Relaxed structures: Fm-3m YSe(100) on I-42m Cu2CdSnTe4(001)

5 cells of YSe(100) on 2 of Cu2CdSnTe4(001), with [031] along [110]; the film is strained by −3.2% and −3.2% in the plane and +0.6% along its normal. The learned potential PET-MAD placed the film on the substrate, for up to three pairs of terminations. DFT then relaxed up to 6 Å on each side of the interface, with the rest of the substrate held and the rest of the film rigid, and the same atoms of each slab alone.

The interface (8 Cd, 16 Cu, 25 Se, 8 Sn, 32 Te and 25 Y atoms), relaxed in r2SCAN+rVV10:
114
Lattice="6.2137 6.2137 0 -6.2137 6.2137 0 0 0 50.4" pbc="T T F"
Te -1.33 1.679 6.679
Te 1.371 4.562 6.679
Cu -3.099 6.241 6.685
Cu 3.115 6.241 6.685
Te -1.33 7.892 6.679
Te 1.371 10.776 6.679
Cd -3.11 9.309 8.387
Cd 3.104 9.309 8.387
Sn -0.005 6.207 8.459
Sn -0.005 12.421 8.459
Te -1.558 4.668 10.195
Te 4.655 4.668 10.195
Te -4.664 7.753 10.196
Te 1.55 7.753 10.196
Cu 0 3.107 11.522
Cu -3.107 6.214 11.522
Cu 3.107 6.214 11.522
Cu 0 9.32 11.522
Te -1.566 1.566 12.856
Te -4.648 4.648 12.856
Te 1.566 4.648 12.856
Te -1.566 7.78 12.856
Cd 0 0 14.61
Sn -3.107 3.107 14.61
Sn 3.107 3.107 14.61
Cd 0 6.214 14.61
Te 1.566 1.566 16.364
Te -1.566 4.648 16.364
Te 4.648 4.648 16.364
Te 1.566 7.78 16.364
Cu 0 3.107 17.698
Cu -3.107 6.214 17.698
Cu 3.107 6.214 17.698
Cu 0 9.32 17.698
Te -1.541 1.541 19.031
Te -4.673 4.673 19.031
Te 1.541 4.673 19.031
Te -1.541 7.755 19.031
Sn 0 0 20.785
Cd -3.107 3.107 20.785
Cd 3.107 3.107 20.785
Sn 0 6.214 20.785
Te 1.541 1.541 22.539
Te -1.541 4.673 22.539
Te 4.673 4.673 22.539
Te 1.541 7.755 22.539
Cu 0 3.107 23.873
Cu -3.107 6.214 23.873
Cu 3.107 6.214 23.873
Cu 0 9.32 23.873
Te 1.686 4.498 25.242
Te -4.666 4.711 25.199
Te -1.596 7.845 25.246
Te 4.567 7.828 25.204
Cd -0.088 6.043 26.748
Cd 6.072 6.192 26.97
Sn 2.979 9.338 26.996
Sn -3.214 9.089 27.326
Cu 0.951 8.313 28.397
Te -2.385 5.764 28.784
Te -0.614 10.202 28.783
Te 2.117 6.148 28.917
Te -0.109 2.186 28.955
Cu -0.066 4.793 29.35
Y 3.267 9.143 30.137
Y -1.878 6.71 31.705
Se -3.169 9.229 31.73
Y 0.568 1.726 31.864
Se -4.338 5.382 31.871
Y 1.775 5.543 31.935
Se 4.234 6.856 31.944
Se 0.659 8.081 31.893
Y -0.682 10.516 31.869
Se -0.767 4.19 31.956
Y -4.387 5.521 34.731
Se -1.903 6.774 34.717
Y 0.585 8.018 34.746
Y -3.147 9.263 34.691
Se 0.589 1.793 34.783
Y -0.649 4.287 34.779
Se 1.824 5.53 34.803
Y 4.307 6.769 34.769
Se 3.072 9.257 34.779
Se -0.662 10.5 34.78
Y 0.585 1.8 37.685
Se -0.658 4.285 37.685
Se -4.386 5.528 37.685
Y 1.828 5.528 37.685
Y -1.9 6.771 37.685
Se 4.313 6.771 37.685
Se 0.585 8.013 37.685
Se -3.143 9.256 37.685
Y 3.071 9.256 37.685
Y -0.658 10.499 37.685
Se 0.582 1.796 40.475
Se 1.824 5.524 40.475
Se -1.904 6.767 40.475
Se 3.067 9.252 40.475
Se -0.661 10.495 40.475
Y -0.66 4.28 40.687
Y -4.389 5.523 40.687
Y 4.31 6.766 40.687
Y 0.582 8.008 40.687
Y -3.146 9.251 40.687
Y 0.582 1.798 43.218
Y 1.825 5.527 43.218
Y -1.904 6.769 43.218
Y 3.067 9.255 43.218
Y -0.661 10.498 43.218
Se -0.661 4.284 43.701
Se -4.389 5.526 43.701
Se 4.31 6.769 43.701
Se 0.582 8.012 43.701
Se -3.146 9.255 43.701

The strained slab of Fm-3m YSe(100) alone (25 Se and 25 Y atoms), relaxed in r2SCAN+rVV10:
50
Lattice="6.2137 6.2137 0 -6.2137 6.2137 0 0 0 25.6" pbc="T T F"
Se 3.078 3.078 6.556
Se -0.651 4.32 6.556
Se -4.379 5.563 6.556
Se 4.32 6.806 6.556
Se 0.592 8.049 6.556
Y 0.592 1.835 7.194
Y 1.835 5.563 7.194
Y -1.893 6.806 7.194
Y 3.078 9.291 7.194
Y -0.651 10.534 7.194
Y 3.078 3.077 9.529
Y -0.65 4.32 9.529
Y -4.379 5.563 9.529
Y 4.321 6.806 9.529
Y 0.592 8.048 9.529
Se 0.592 1.835 10.002
Se 1.835 5.563 10.002
Se -1.893 6.806 10.002
Se 3.078 9.291 10.002
Se -0.65 10.534 10.002
Y 0.593 1.836 12.811
Se 3.078 3.078 12.811
Se -0.65 4.321 12.811
Se -4.378 5.564 12.811
Y 1.836 5.564 12.811
Y -1.893 6.807 12.811
Se 4.321 6.807 12.811
Se 0.593 8.049 12.811
Y 3.078 9.292 12.811
Y -0.65 10.535 12.811
Se 0.589 1.832 15.601
Se 1.832 5.56 15.601
Se -1.896 6.803 15.601
Se 3.075 9.288 15.601
Se -0.653 10.531 15.601
Y -0.653 4.316 15.814
Y -4.381 5.559 15.814
Y 4.318 6.802 15.814
Y 0.59 8.044 15.814
Y -3.138 9.287 15.814
Y 0.59 1.835 18.344
Y 1.832 5.563 18.344
Y -1.896 6.805 18.344
Y 3.075 9.291 18.344
Y -0.653 10.534 18.344
Se 3.075 3.077 18.828
Se -0.653 4.32 18.828
Se -4.381 5.562 18.828
Se 4.318 6.805 18.828
Se 0.59 8.048 18.828
